Relaxed point defects in Cu4GeP8 (I41/a)

Each is one defect in a periodic cell, named by the atoms that it adds and removes. Nearby atoms may have rearranged, and its site needn't be the most stable one. Unless it was free, the lattice is the bulk crystal's, which may come from another functional.

One interstitial P atom (Cu24Ge6P49, charge +1), loosely relaxed in r2SCAN+rVV10:
79
Lattice="6.108 -6.108 -8.5457 -6.108 -6.108 -8.5457 6.108 6.108 -8.5457" pbc="T T T"
Cu 6.233 -5.55 -21.686
P 3.287 -7.245 -20.794
P 4.666 -4.184 -20.68
Cu 2.488 -2.954 -20.293
Cu 2.334 -8.949 -19.63
P 4.23 -5.844 -19.354
Ge 6.143 -3.114 -19.278
P 2.799 -4.92 -17.931
P 9.486 -1.189 -17.929
P 1.373 -7.97 -17.767
P 7.251 -4.472 -17.766
P 5.017 -1.734 -17.823
Cu 8.645 -2.915 -16.755
Cu 3.613 -3.188 -16.718
P 1.865 -6.294 -16.459
P 10.417 0.263 -16.513
P 1.48 -1.952 -16.376
Ge -0.01 -9.163 -16.331
Cu 6.227 -5.5 -15.986
Cu 5.776 -0.966 -15.777
Cu 0.115 -5.49 -15.301
Cu -0.04 -0.542 -15.332
P 9.022 1.179 -15.054
P 3.302 -7.24 -15.036
P 1.128 -10.61 -14.929
P -1.111 -7.697 -14.913
P 4.662 -4.155 -14.938
P 7.616 -1.992 -14.924
P 4.186 0.236 -14.801
Cu 2.484 -2.933 -14.538
Cu 2.54 -9.067 -13.93
P 7.999 -0.233 -13.694
P 4.205 -5.813 -13.607
P 4.674 1.949 -13.559
P 1.086 -4.477 -13.496
Ge 6.101 -3.043 -13.516
P -1.122 -1.607 -13.543
P 3.278 -1.18 -13.357
Cu -0.099 -6.655 -13.141
Cu 6.25 0.59 -12.53
P 1.46 -8.082 -12.167
P 2.77 -4.901 -12.196
P 7.191 -4.512 -12.092
Ge -0.014 -3.015 -12.066
P 4.982 -1.596 -12.082
P -1.918 -5.921 -12.037
P 1.849 -0.271 -11.933
Cu 3.644 2.894 -11.735
Cu 3.616 -3.164 -11.052
P -1.796 -4.034 -10.893
P 1.938 -6.436 -10.84
P 7.229 1.604 -10.696
P 5.024 4.459 -10.711
P -2.776 -7.329 -10.566
P 1.414 -1.939 -10.597
P 2.8 1.168 -10.543
Cu 6.233 -5.555 -10.309
Cu 5.972 -0.51 -10.34
Cu -0.132 -0.519 -9.628
P 4.7 -4.148 -9.27
Ge 6.132 3.048 -9.25
P -4.239 -6.401 -9.182
Cu 0.495 -6.063 -9.24
P 4.249 0.277 -9.116
P -1.264 -4.609 -8.941
Cu 2.569 -2.881 -8.873
Cu -2.699 -2.835 -8.798
P 1.294 -4.45 -7.86
P -3.297 -4.957 -7.812
P -1.101 -1.447 -7.774
P 4.667 1.967 -7.821
P 3.343 -1.147 -7.693
Ge 0.015 -3.066 -6.471
P 1.849 -0.266 -6.295
Cu 3.63 2.896 -5.994
Cu 3.635 -3.144 -5.346
P 1.421 -1.957 -4.993
P 2.757 1.14 -4.876
Cu -0.144 -0.578 -3.95

One interstitial P atom (Cu24Ge6P49, charge +3), loosely relaxed in r2SCAN+rVV10:
79
Lattice="6.108 -6.108 -8.5457 -6.108 -6.108 -8.5457 6.108 6.108 -8.5457" pbc="T T T"
Cu 6.267 -5.539 -21.694
P 3.308 -7.253 -20.804
P 4.703 -4.157 -20.686
Cu 2.515 -2.992 -20.299
Cu 2.368 -8.988 -19.667
P 4.204 -5.819 -19.366
Ge 6.132 -3.072 -19.234
P 2.774 -4.889 -17.947
P 9.422 -1.199 -17.886
Cu 3.815 -8.304 -17.828
P 1.404 -7.99 -17.832
P 7.223 -4.519 -17.799
P 4.998 -1.672 -17.765
Cu 3.582 -3.181 -16.716
Cu 8.602 -2.973 -16.729
P 1.893 -6.332 -16.498
P 10.401 0.223 -16.478
Ge 0.035 -9.187 -16.398
P 1.43 -2.019 -16.376
Cu 6.311 -5.463 -15.95
Cu 6.005 -0.623 -15.946
Cu 0.121 -5.558 -15.319
Cu -0.037 -0.576 -15.318
P 3.312 -7.24 -15.028
P 9.004 1.151 -15.039
P 1.182 -10.585 -14.944
P -1.062 -7.734 -14.941
P 4.676 -4.162 -14.947
P 7.579 -1.978 -14.944
P 4.27 0.154 -14.716
Cu 2.474 -2.948 -14.533
Cu 2.542 -9.049 -13.923
P 7.991 -0.251 -13.679
P 4.223 -5.823 -13.603
P 1.092 -4.518 -13.518
Ge 6.109 -3.051 -13.508
P -1.11 -1.629 -13.54
P 4.64 1.937 -13.528
P 3.314 -1.243 -13.317
Cu -0.103 -6.684 -13.136
Cu 6.227 0.554 -12.517
P 2.774 -4.917 -12.203
P 1.468 -8.066 -12.113
P 7.201 -4.529 -12.087
Ge 0.03 -3.04 -12.082
P -1.916 -5.963 -12.012
P 5.002 -1.648 -12.028
P 1.869 -0.288 -11.937
Cu 3.609 2.909 -11.715
Cu 3.615 -3.204 -11.027
P -1.762 -4.073 -10.881
P 1.885 -6.387 -10.803
P 7.197 1.606 -10.713
P 4.968 4.474 -10.681
P 1.419 -1.953 -10.589
P -2.785 -7.373 -10.548
P 2.806 1.149 -10.537
Cu 6.189 -5.588 -10.33
Cu 5.978 -0.522 -10.312
Cu 0.121 -5.68 -9.582
Cu -0.181 -0.527 -9.636
Ge 6.066 3.011 -9.255
P -4.298 -6.483 -9.199
P 4.679 -4.197 -9.249
P 4.234 0.235 -9.111
Cu 2.526 -2.959 -8.857
P -1.536 -4.268 -8.701
P 1.224 -4.552 -7.805
P 4.647 1.916 -7.803
P -3.329 -5.229 -7.698
P -0.971 -1.355 -7.661
P 3.349 -1.216 -7.69
Ge 0.041 -3.109 -6.407
P 1.905 -0.301 -6.277
Cu 3.614 2.912 -6.005
Cu 3.66 -3.167 -5.368
P 1.442 -1.973 -4.957
P 2.776 1.146 -4.865
Cu -0.145 -0.623 -3.946

One interstitial P atom (Cu24Ge6P49, charge -1), loosely relaxed in r2SCAN+rVV10:
79
Lattice="6.108 -6.108 -8.5457 -6.108 -6.108 -8.5457 6.108 6.108 -8.5457" pbc="T T T"
Cu 6.037 -5.606 -21.612
P 3.294 -7.296 -20.737
P 4.526 -4.173 -20.604
Cu 2.449 -2.968 -20.293
Cu 2.445 -9.022 -19.562
P 4.195 -5.853 -19.307
Ge 6.123 -3.057 -19.318
P 2.735 -4.952 -17.924
P 9.438 -1.151 -17.938
P 7.218 -4.45 -17.811
P 5.019 -1.658 -17.832
P 1.404 -8.053 -17.745
Cu 3.611 -3.203 -16.799
Cu 8.603 -2.907 -16.797
P 1.852 -6.355 -16.47
P 1.461 -2.088 -16.49
P 10.366 0.24 -16.484
Ge -0.061 -9.097 -16.266
Cu 6.221 -0.65 -16.117
Cu 6.21 -5.453 -16.012
Cu -0.213 -0.817 -15.403
Cu 0.105 -5.5 -15.325
P 3.396 -7.195 -15.102
P 8.928 1.179 -15.064
P 4.659 -4.078 -14.969
P -1.222 -7.595 -14.939
P 7.641 -1.984 -14.925
P 4.537 0.167 -14.901
P 1.536 0.473 -14.882
Cu 2.487 -2.886 -14.587
P 0.816 -9.875 -14.296
Cu 2.758 -8.882 -13.874
P 4.271 -5.767 -13.679
P 3.112 -0.924 -13.602
P 7.997 -0.265 -13.648
P 4.688 1.95 -13.615
P 1.126 -4.459 -13.538
Ge 6.078 -2.973 -13.512
P -1.158 -1.677 -13.515
Cu -0.139 -6.617 -13.14
Cu 6.175 0.497 -12.533
P 1.48 -7.966 -12.151
P 2.806 -4.896 -12.228
P 4.877 -1.537 -12.167
P 7.197 -4.457 -12.093
Ge -0.009 -3.073 -12.065
P -1.9 -5.84 -11.981
P 1.773 -0.289 -11.921
Cu 3.658 2.886 -11.694
Cu 3.645 -3.137 -11.072
P 1.89 -6.319 -10.783
P 7.195 1.546 -10.754
P -1.492 -4.16 -10.651
P 4.99 4.516 -10.727
P -2.769 -7.349 -10.609
P 1.427 -1.971 -10.609
P 2.756 1.161 -10.584
Cu 6.294 -5.511 -10.27
Cu 5.944 -0.632 -10.33
Cu 0.106 -5.512 -9.656
Cu -0.112 -0.516 -9.632
Ge 6.09 3.007 -9.355
P -4.165 -6.448 -9.194
P 4.711 -4.16 -9.225
P 4.205 0.259 -9.161
Cu 2.56 -2.942 -8.878
Cu -2.577 -3.162 -8.822
P 1.174 -4.49 -7.87
P -1.102 -1.603 -7.905
P 4.659 1.949 -7.868
P -3.066 -5.126 -7.819
P 3.24 -1.109 -7.724
Ge 0.027 -3.033 -6.457
P 1.81 -0.203 -6.281
Cu 3.599 2.907 -6.058
Cu 3.549 -3.112 -5.388
P 1.413 -1.911 -4.988
P 2.766 1.195 -4.856
Cu -0.127 -0.508 -3.928

One interstitial P atom (Cu24Ge6P49, charge -3), loosely relaxed in r2SCAN+rVV10:
79
Lattice="6.108 -6.108 -8.5457 -6.108 -6.108 -8.5457 6.108 6.108 -8.5457" pbc="T T T"
Cu 6.221 -5.5 -21.702
P 3.218 -7.362 -20.682
P 4.619 -4.196 -20.657
Cu 2.511 -2.953 -20.331
Cu 2.466 -9.167 -19.573
P 4.168 -5.887 -19.34
Ge 6.101 -3.111 -19.251
P 2.764 -4.917 -17.928
P 1.445 -8.049 -17.82
P 7.253 -4.467 -17.767
P 4.995 -1.681 -17.812
P 9.292 -0.906 -17.741
Cu 3.631 -3.216 -16.733
Cu 8.567 -2.836 -16.735
P 10.819 0.222 -16.618
P 1.839 -6.348 -16.518
Ge 0.03 -9.152 -16.378
P 1.585 -2.006 -16.437
P 7.839 0.382 -16.34
Cu 6.231 -5.546 -16.013
Cu 5.966 -0.807 -15.942
Cu 0.117 -5.508 -15.347
Cu 0.25 -0.625 -15.267
P 3.268 -7.259 -15.069
P 1.197 -10.609 -14.966
P -1.107 -7.784 -14.885
P 4.674 -4.199 -14.912
P 4.287 0.221 -14.869
P 9.407 0.632 -14.848
P 7.522 -2.085 -14.735
Cu 2.493 -2.93 -14.548
Cu 2.555 -9.075 -13.916
P -1.212 -1.465 -13.651
P 4.201 -5.882 -13.621
P 1.083 -4.459 -13.563
P 4.686 1.936 -13.578
Ge 6.063 -3.149 -13.374
P 3.317 -1.17 -13.402
P 7.852 -0.34 -13.426
Cu -0.125 -6.672 -13.177
Cu 6.115 0.575 -12.39
P 1.419 -8.109 -12.172
P 2.705 -4.976 -12.227
Ge -0.08 -2.971 -12.162
P -1.887 -5.86 -12.044
P 7.207 -4.633 -12.026
P 4.924 -1.63 -12.024
P 1.866 -0.233 -12
Cu 3.636 2.907 -11.725
Cu 3.585 -3.258 -11.132
P 1.778 -6.425 -10.858
P -1.518 -4.185 -10.756
P 1.428 -1.901 -10.678
P 7.193 1.662 -10.69
P 4.884 4.493 -10.692
P -2.761 -7.312 -10.613
P 2.805 1.177 -10.546
Cu 5.963 -0.573 -10.252
Cu 6.194 -5.684 -10.238
Cu -0.021 -5.586 -9.688
Cu -0.162 -0.559 -9.661
P 4.756 -4.1 -9.326
Ge 6.088 3.137 -9.272
P -4.171 -6.402 -9.166
P 4.282 0.342 -9.068
Cu 2.76 -2.756 -8.951
Cu -2.488 -3.15 -8.881
P 0.95 -3.895 -8.41
P -3.241 -4.949 -7.757
P -1.175 -1.542 -7.839
P 4.675 2.037 -7.782
P 3.408 -1.118 -7.692
Ge -0.007 -3.049 -6.509
P 1.881 -0.283 -6.312
Cu 3.568 2.948 -5.998
Cu 3.539 -3.336 -5.488
P 1.453 -1.99 -5.037
P 2.758 1.151 -4.881
Cu -0.14 -0.663 -3.93

One interstitial P atom (Cu24Ge6P49, charge +2, atomic moments summing to 0.6 μB), loosely relaxed in r2SCAN+rVV10:
79
Lattice="6.108 -6.108 -8.5457 -6.108 -6.108 -8.5457 6.108 6.108 -8.5457" pbc="T T T"
Cu 6.261 -5.541 -21.689
P 3.305 -7.248 -20.801
P 4.698 -4.164 -20.68
Cu 2.505 -2.99 -20.301
Cu 2.349 -8.978 -19.68
P 4.208 -5.829 -19.355
Ge 6.134 -3.08 -19.232
P 2.773 -4.895 -17.941
P 9.431 -1.186 -17.89
Cu 3.81 -8.323 -17.813
P 1.416 -7.982 -17.823
P 7.236 -4.497 -17.775
P 5.002 -1.689 -17.76
Cu 3.582 -3.188 -16.713
Cu 8.623 -2.952 -16.736
P 1.878 -6.321 -16.488
P 10.403 0.238 -16.483
Ge 0.042 -9.18 -16.395
P 1.428 -2.016 -16.376
Cu 6.291 -5.47 -15.955
Cu 6.02 -0.649 -15.922
Cu 0.118 -5.544 -15.311
Cu -0.042 -0.571 -15.316
P 3.31 -7.237 -15.036
P 9.004 1.167 -15.046
P 1.182 -10.594 -14.947
P -1.065 -7.732 -14.94
P 4.668 -4.153 -14.941
P 7.603 -1.986 -14.928
P 4.272 0.156 -14.733
Cu 2.47 -2.941 -14.53
Cu 2.543 -9.051 -13.93
P 8.001 -0.245 -13.679
P 4.216 -5.82 -13.604
P 1.09 -4.507 -13.508
Ge 6.11 -3.052 -13.511
P -1.11 -1.631 -13.532
P 4.642 1.937 -13.541
P 3.313 -1.236 -13.323
Cu -0.092 -6.69 -13.139
Cu 6.228 0.556 -12.526
P 2.772 -4.913 -12.197
P 1.473 -8.075 -12.115
P 7.199 -4.534 -12.098
Ge 0.013 -3.049 -12.06
P -1.905 -5.969 -12.013
P 5.001 -1.647 -12.033
P 1.864 -0.29 -11.935
Cu 3.611 2.904 -11.719
Cu 3.612 -3.197 -11.023
P -1.798 -4.072 -10.89
P 1.883 -6.39 -10.808
P 7.199 1.603 -10.713
P 4.972 4.473 -10.689
P 1.418 -1.954 -10.584
P -2.777 -7.38 -10.548
P 2.797 1.151 -10.535
Cu 6.202 -5.583 -10.33
Cu 5.982 -0.521 -10.317
Cu 0.132 -5.729 -9.564
Cu -0.18 -0.542 -9.633
P 4.691 -4.187 -9.255
Ge 6.068 3.013 -9.258
P -4.29 -6.485 -9.2
P 4.234 0.237 -9.115
Cu 2.527 -2.961 -8.847
P -1.55 -4.307 -8.74
P 1.218 -4.56 -7.806
P 4.649 1.918 -7.807
P -3.32 -5.209 -7.722
P 3.349 -1.21 -7.689
P -0.981 -1.338 -7.648
Ge 0.028 -3.095 -6.427
P 1.899 -0.289 -6.281
Cu 3.621 2.901 -5.996
Cu 3.662 -3.159 -5.36
P 1.437 -1.971 -4.968
P 2.786 1.129 -4.864
Cu -0.147 -0.615 -3.949

Cu in place of one Ge atom (Cu25Ge5P48, charge +1), relaxed in r2SCAN+rVV10:
78
Lattice="6.108 -6.108 -8.5457 -6.108 -6.108 -8.5457 6.108 6.108 -8.5457" pbc="T T T"
Cu 6.275 -5.506 -21.705
P 3.334 -7.288 -20.784
P 4.673 -4.171 -20.651
Cu 2.514 -2.927 -20.253
Cu 2.534 -9.038 -19.596
P 4.231 -5.858 -19.344
Ge 6.098 -3.06 -19.2
P 2.762 -4.973 -17.928
P 9.43 -1.159 -17.936
P 1.407 -8.19 -17.808
P 7.212 -4.497 -17.76
P 4.981 -1.626 -17.76
Cu 3.585 -3.21 -16.771
Cu 8.604 -2.912 -16.774
P 1.84 -6.465 -16.565
P 10.356 0.337 -16.575
P 1.432 -1.935 -16.367
Cu -0.027 -9.206 -16.348
Cu 6.205 -5.55 -15.989
Cu 5.998 -0.566 -15.999
Cu 0.114 -5.617 -15.351
Cu -0.13 -0.504 -15.354
P 3.31 -7.3 -15.077
P 8.892 1.173 -15.078
P 1.125 -10.534 -14.951
P -1.127 -7.807 -14.968
P 4.643 -4.16 -14.961
P 7.552 -1.959 -14.961
P 4.256 0.241 -14.801
Cu 2.496 -2.931 -14.576
Cu 2.511 -9.044 -13.886
P 4.216 -5.839 -13.646
P 1.097 -4.521 -13.593
P -1.124 -1.597 -13.592
P 7.979 -0.279 -13.645
Ge 6.094 -3.056 -13.533
P 4.67 1.909 -13.463
P 3.32 -1.187 -13.401
Cu -0.202 -6.729 -13.166
Cu 6.227 0.504 -12.432
P 2.749 -4.939 -12.244
Ge -0.012 -3.058 -12.171
P 1.407 -8.059 -12.116
P 7.205 -4.485 -12.079
P 4.981 -1.631 -12.077
P -1.908 -5.854 -11.988
P 1.881 -0.262 -11.988
Cu 3.583 2.907 -11.695
Cu 3.537 -3.189 -11.057
P 1.86 -6.376 -10.805
P -1.43 -4.164 -10.704
P 1.416 -1.956 -10.708
P 7.225 1.62 -10.714
P 4.974 4.471 -10.714
P -2.789 -7.274 -10.533
P 2.768 1.15 -10.53
Cu 6.223 -5.478 -10.237
Cu 5.975 -0.638 -10.239
Cu 0.127 -5.517 -9.629
Cu -0.137 -0.598 -9.623
P 4.647 -4.049 -9.281
Ge 6.1 3.046 -9.262
P -4.226 -6.343 -9.099
P 4.205 0.221 -9.098
Cu -2.441 -3.212 -8.867
Cu 2.418 -2.905 -8.866
P 1.091 -4.499 -7.808
P -1.105 -1.626 -7.81
P 4.661 1.919 -7.82
P -3.294 -4.918 -7.646
P 3.275 -1.202 -7.644
Ge -0.009 -3.064 -6.342
P 1.835 -0.256 -6.248
Cu 3.591 2.923 -6.036
Cu 3.608 -3.198 -5.354
P 1.414 -1.923 -4.913
P 2.765 1.184 -4.854
Cu -0.143 -0.514 -3.888

Cu in place of one Ge atom (Cu25Ge5P48, charge +3), relaxed in r2SCAN+rVV10:
78
Lattice="6.108 -6.108 -8.5457 -6.108 -6.108 -8.5457 6.108 6.108 -8.5457" pbc="T T T"
Cu 6.277 -5.507 -21.716
P 3.344 -7.263 -20.789
P 4.682 -4.153 -20.658
Cu 2.519 -2.922 -20.254
Cu 2.533 -9.029 -19.64
P 4.243 -5.838 -19.352
Ge 6.105 -3.053 -19.2
P 1.406 -8.145 -17.85
P 2.776 -4.947 -17.944
P 9.445 -1.165 -17.945
P 7.209 -4.496 -17.759
P 5.001 -1.607 -17.762
Cu 3.589 -3.19 -16.777
Cu 8.625 -2.917 -16.777
P 1.842 -6.428 -16.585
P 10.379 0.318 -16.581
Cu -0.007 -9.153 -16.401
P 1.445 -1.938 -16.384
Cu 6.212 -5.544 -15.985
Cu 5.995 -0.558 -15.987
Cu 0.141 -5.559 -15.341
Cu -0.13 -0.544 -15.341
P 3.296 -7.307 -15.106
P 8.919 1.199 -15.109
P 1.07 -10.536 -14.967
P -1.072 -7.777 -14.959
P 4.637 -4.152 -14.973
P 7.571 -1.951 -14.975
P 4.246 0.259 -14.799
Cu 2.493 -2.92 -14.574
Cu 2.502 -9.058 -13.904
P 4.214 -5.844 -13.676
P 8.005 -0.261 -13.677
P 1.107 -4.504 -13.563
Ge 6.106 -3.051 -13.553
P -1.103 -1.605 -13.57
P 4.672 1.942 -13.488
P 3.33 -1.176 -13.399
Cu -0.174 -6.697 -13.169
Cu 6.247 0.541 -12.492
P 2.769 -4.954 -12.235
P 1.418 -8.061 -12.114
P 7.202 -4.478 -12.09
Ge 0 -3.052 -12.137
P 5.007 -1.629 -12.088
P -1.898 -5.849 -11.991
P 1.892 -0.247 -11.994
Cu 3.589 2.927 -11.709
Cu 3.578 -3.188 -11.084
P 1.871 -6.38 -10.804
P -1.423 -4.169 -10.686
P 1.428 -1.932 -10.689
P 7.226 1.619 -10.72
P 4.995 4.487 -10.721
P -2.776 -7.276 -10.531
P 2.773 1.176 -10.525
Cu 6.227 -5.541 -10.292
Cu 5.989 -0.571 -10.287
Cu 0.126 -5.54 -9.625
Cu -0.123 -0.569 -9.622
P 4.706 -4.082 -9.301
Ge 6.11 3.054 -9.278
P -4.226 -6.346 -9.117
P 4.224 0.244 -9.114
Cu -2.477 -3.21 -8.882
Cu 2.466 -2.888 -8.877
P 1.117 -4.485 -7.852
P -1.119 -1.625 -7.851
P 4.672 1.942 -7.832
P -3.32 -4.91 -7.662
P 3.319 -1.192 -7.658
Ge 0 -3.053 -6.387
P 1.855 -0.254 -6.257
Cu 3.611 2.922 -6.03
Cu 3.6 -3.158 -5.36
P 1.437 -1.939 -4.945
P 2.772 1.183 -4.853
Cu -0.139 -0.54 -3.947

Cu in place of one Ge atom (Cu25Ge5P48, charge -1), relaxed in r2SCAN+rVV10:
78
Lattice="6.108 -6.108 -8.5457 -6.108 -6.108 -8.5457 6.108 6.108 -8.5457" pbc="T T T"
Cu 6.298 -5.468 -21.722
P 3.35 -7.286 -20.813
P 4.668 -4.162 -20.669
Cu 2.473 -2.903 -20.221
Cu 2.574 -9.032 -19.621
P 4.236 -5.846 -19.362
Ge 6.107 -3.05 -19.228
P 1.435 -8.187 -17.866
P 2.775 -4.971 -17.926
P 9.443 -1.134 -17.926
P 7.227 -4.488 -17.779
P 4.987 -1.613 -17.78
Cu 3.598 -3.2 -16.776
Cu 8.615 -2.902 -16.776
P 1.854 -6.489 -16.586
Cu 0 -9.158 -16.4
P 1.44 -1.912 -16.353
Cu 6.22 -5.547 -16.016
Cu 5.992 -0.557 -16.014
Cu 0.122 -5.665 -15.373
Cu -0.119 -0.442 -15.371
P 3.325 -7.291 -15.093
P 8.893 1.184 -15.094
P 4.664 -4.155 -14.965
P 7.55 -1.95 -14.965
P 1.133 -10.435 -14.944
P -1.136 -7.886 -14.943
P 4.248 0.256 -14.825
Cu 2.508 -2.933 -14.577
Cu 2.569 -9.024 -13.858
P 4.229 -5.841 -13.664
P 7.992 -0.265 -13.665
P 1.102 -4.541 -13.611
P -1.101 -1.569 -13.613
Ge 6.105 -3.05 -13.52
P 4.68 1.929 -13.495
P 3.328 -1.173 -13.407
Cu -0.191 -6.739 -13.178
Cu 6.243 0.535 -12.46
P 2.762 -4.928 -12.267
Ge 0.002 -3.054 -12.192
P 1.438 -8.049 -12.125
P 7.231 -4.482 -12.074
P 4.982 -1.619 -12.074
P -1.884 -5.856 -12
P 1.878 -0.249 -11.999
Cu 3.633 2.906 -11.676
Cu 3.531 -3.179 -11.074
P 1.877 -6.366 -10.816
P -1.424 -4.158 -10.723
P 1.424 -1.95 -10.723
P 7.216 1.614 -10.692
P 4.998 4.494 -10.695
P -2.796 -7.254 -10.537
P 2.792 1.15 -10.538
Cu 6.219 -5.489 -10.268
Cu 5.995 -0.613 -10.265
Cu 0.135 -5.519 -9.651
Cu -0.134 -0.591 -9.652
P 4.673 -4.026 -9.32
Ge 6.108 3.056 -9.236
P -4.236 -6.322 -9.097
P 4.228 0.218 -9.095
Cu -2.435 -3.201 -8.883
Cu 2.434 -2.907 -8.883
P 4.259 -5.723 -8.04
P 1.101 -4.492 -7.838
P -1.101 -1.617 -7.839
P 4.67 1.915 -7.807
P -3.311 -4.89 -7.654
P 3.308 -1.217 -7.653
Ge -0.001 -3.054 -6.385
P 1.856 -0.253 -6.28
Cu 3.599 2.934 -6.033
Cu 3.536 -3.19 -5.313
P 1.428 -1.928 -4.952
P 2.775 1.178 -4.862
Cu -0.132 -0.534 -3.914

Cu in place of one Ge atom (Cu25Ge5P48, charge -3), relaxed in r2SCAN+rVV10:
78
Lattice="6.108 -6.108 -8.5457 -6.108 -6.108 -8.5457 6.108 6.108 -8.5457" pbc="T T T"
Cu 6.279 -5.552 -21.711
P 3.321 -7.306 -20.784
P 4.676 -4.183 -20.679
Cu 2.519 -2.92 -20.294
Cu 2.475 -8.988 -19.573
P 4.223 -5.85 -19.354
Ge 6.097 -3.059 -19.233
P 2.787 -4.931 -17.928
P 9.41 -1.195 -17.926
P 1.381 -8.128 -17.77
P 7.211 -4.498 -17.777
P 4.982 -1.62 -17.779
Cu 3.592 -3.181 -16.752
Cu 8.603 -2.941 -16.749
P 1.834 -6.415 -16.583
P 10.365 0.291 -16.583
Cu -0.02 -9.167 -16.369
P 1.429 -1.947 -16.371
Cu 6.219 -5.551 -15.991
Cu 5.975 -0.569 -15.99
Cu 0.123 -5.561 -15.346
Cu -0.141 -0.561 -15.343
P 3.279 -7.286 -15.095
P 8.917 1.161 -15.098
P 1.031 -10.557 -14.961
P -1.052 -7.77 -14.962
P 4.654 -4.167 -14.96
P 7.541 -1.955 -14.958
P 4.222 0.241 -14.822
Cu 2.478 -2.927 -14.562
Cu 2.463 -9.059 -13.917
P 4.204 -5.852 -13.658
P 7.993 -0.269 -13.658
P 1.089 -4.509 -13.552
P -1.11 -1.613 -13.551
Ge 6.096 -3.06 -13.51
P 4.672 1.912 -13.5
P 3.315 -1.182 -13.384
Cu -0.193 -6.67 -13.164
Cu 6.248 0.533 -12.465
P 2.766 -4.923 -12.241
P 1.41 -8.046 -12.138
P 7.22 -4.478 -12.052
Ge -0.009 -3.061 -12.093
P 4.971 -1.64 -12.054
P -1.878 -5.838 -11.956
P 1.852 -0.283 -11.958
Cu 3.576 2.896 -11.732
Cu 3.6 -3.236 -11.026
P 1.87 -6.382 -10.81
P 7.24 1.629 -10.717
P 4.957 4.461 -10.716
P -1.459 -4.155 -10.643
P 1.443 -1.968 -10.644
P -2.8 -7.276 -10.543
P 2.776 1.151 -10.54
Cu 6.216 -5.522 -10.278
Cu 5.975 -0.607 -10.275
Cu 0.128 -5.541 -9.628
Cu -0.147 -0.586 -9.628
Ge 6.099 3.045 -9.266
P 4.705 -4.107 -9.23
P -4.243 -6.352 -9.104
P 4.217 0.227 -9.103
Cu -2.536 -3.191 -8.854
Cu 2.515 -2.931 -8.846
P 1.116 -4.497 -7.834
P -1.139 -1.628 -7.836
P 4.658 1.932 -7.827
P -3.377 -4.911 -7.618
P 3.353 -1.208 -7.612
Ge -0.01 -3.062 -6.388
P 1.859 -0.255 -6.271
Cu 3.614 2.912 -6.017
Cu 3.651 -3.188 -5.386
P 1.408 -1.925 -4.949
P 2.769 1.171 -4.838
Cu -0.168 -0.553 -3.921

Cu in place of one Ge atom (Cu25Ge5P48, charge +2, atomic moments summing to 0.7 μB), relaxed in r2SCAN+rVV10:
78
Lattice="6.108 -6.108 -8.5457 -6.108 -6.108 -8.5457 6.108 6.108 -8.5457" pbc="T T T"
Cu 6.273 -5.506 -21.706
P 3.334 -7.28 -20.784
P 4.675 -4.166 -20.646
Cu 2.513 -2.926 -20.245
Cu 2.532 -9.041 -19.613
P 4.233 -5.855 -19.343
Ge 6.099 -3.061 -19.192
P 2.764 -4.965 -17.931
P 9.432 -1.167 -17.938
P 1.41 -8.179 -17.818
P 7.207 -4.501 -17.751
P 4.986 -1.624 -17.752
Cu 3.585 -3.207 -16.77
Cu 8.606 -2.916 -16.772
P 1.84 -6.455 -16.569
P 10.355 0.325 -16.574
Cu -0.026 -9.191 -16.372
P 1.432 -1.939 -16.365
Cu 6.204 -5.558 -15.985
Cu 5.995 -0.562 -15.993
Cu 0.118 -5.609 -15.346
Cu -0.134 -0.514 -15.349
P 3.302 -7.307 -15.082
P 8.898 1.184 -15.081
P 1.101 -10.533 -14.952
P -1.11 -7.803 -14.96
P 4.64 -4.163 -14.963
P 7.553 -1.957 -14.963
P 4.249 0.243 -14.796
Cu 2.495 -2.935 -14.572
Cu 2.506 -9.052 -13.885
P 4.213 -5.846 -13.652
P 7.983 -0.274 -13.652
P 1.096 -4.522 -13.584
P -1.119 -1.598 -13.583
Ge 6.094 -3.056 -13.54
P 4.668 1.916 -13.468
P 3.321 -1.188 -13.398
Cu -0.196 -6.727 -13.165
Cu 6.227 0.508 -12.439
P 2.75 -4.95 -12.241
Ge -0.011 -3.06 -12.164
P 1.406 -8.063 -12.109
P 7.198 -4.485 -12.084
P 4.989 -1.633 -12.078
P -1.909 -5.859 -11.989
P 1.884 -0.258 -11.989
Cu 3.581 2.909 -11.695
Cu 3.542 -3.189 -11.068
P 1.859 -6.38 -10.801
P -1.428 -4.169 -10.701
P 1.415 -1.953 -10.704
P 7.222 1.618 -10.712
P 4.979 4.472 -10.713
P -2.784 -7.277 -10.523
P 2.764 1.156 -10.522
Cu 6.226 -5.49 -10.241
Cu 5.971 -0.626 -10.241
Cu 0.124 -5.523 -9.625
Cu -0.136 -0.597 -9.62
P 4.652 -4.062 -9.283
Ge 6.1 3.045 -9.262
P -4.228 -6.348 -9.098
P 4.205 0.225 -9.096
Cu -2.446 -3.22 -8.873
Cu 2.423 -2.9 -8.87
P 1.096 -4.496 -7.818
P -1.113 -1.631 -7.819
P 4.662 1.924 -7.818
P -3.304 -4.917 -7.649
P 3.284 -1.205 -7.646
Ge -0.009 -3.063 -6.351
P 1.84 -0.259 -6.246
Cu 3.592 2.924 -6.031
Cu 3.596 -3.179 -5.343
P 1.417 -1.93 -4.916
P 2.765 1.182 -4.851
Cu -0.142 -0.518 -3.895
